Relaxed structures from a DFT study of gaseous RuF2(CO)4; name: tetracarbonyldifluororuthenium

They can include metastable forms and fragments. An ion may have rearranged or come apart. Learned potentials proposed many of the starting structures.

The neutral form of RuF2(CO)4 (4 C, 2 F, 4 O and 1 Ru atoms, singlet), relaxed in ωB97X-D3(BJ):
11
pbc="F F F"
Ru -0.133 0.025 -0.206
F -0.084 1.191 -1.805
F -1.722 -0.853 -0.995
C -1.412 1.347 0.555
O -2.165 2.093 0.922
C 0.943 -1.26 -1.282
O 1.508 -1.971 -1.941
C 1.406 0.946 0.459
O 2.316 1.506 0.833
C -0.276 -1.156 1.292
O -0.38 -1.866 2.167

The cation of RuF2(CO)4 (4 C, 2 F, 4 O and 1 Ru atoms, charge +1, doublet), relaxed in ωB97X-D3(BJ):
11
pbc="F F F"
Ru 0.23 -0.079 -0.25
F 2.066 0.304 -0.387
F 0.015 -1.011 -1.87
C 0.339 0.918 1.538
O 0.434 1.467 2.506
C -0.097 1.625 -1.309
O -0.233 2.54 -1.932
C -1.772 -0.434 0.013
O -2.863 -0.643 0.124
C 0.771 -1.853 0.58
O 1.11 -2.834 0.986

The anion of RuF2(CO)4 (4 C, 2 F, 4 O and 1 Ru atoms, charge -1, doublet), relaxed in ωB97X-D3(BJ):
11
pbc="F F F"
Ru 0.077 -0.151 0.016
F 0.885 1.534 -0.739
F -1.5 0.222 -1.185
C -1.532 2.927 -0.404
O -1.593 3.387 -1.433
C 1.022 -1.51 -0.997
O 1.605 -2.474 -1.223
C 1.359 -0.152 1.362
O 2.159 -0.156 2.187
C -0.93 -1.419 0.93
O -1.552 -2.208 1.488
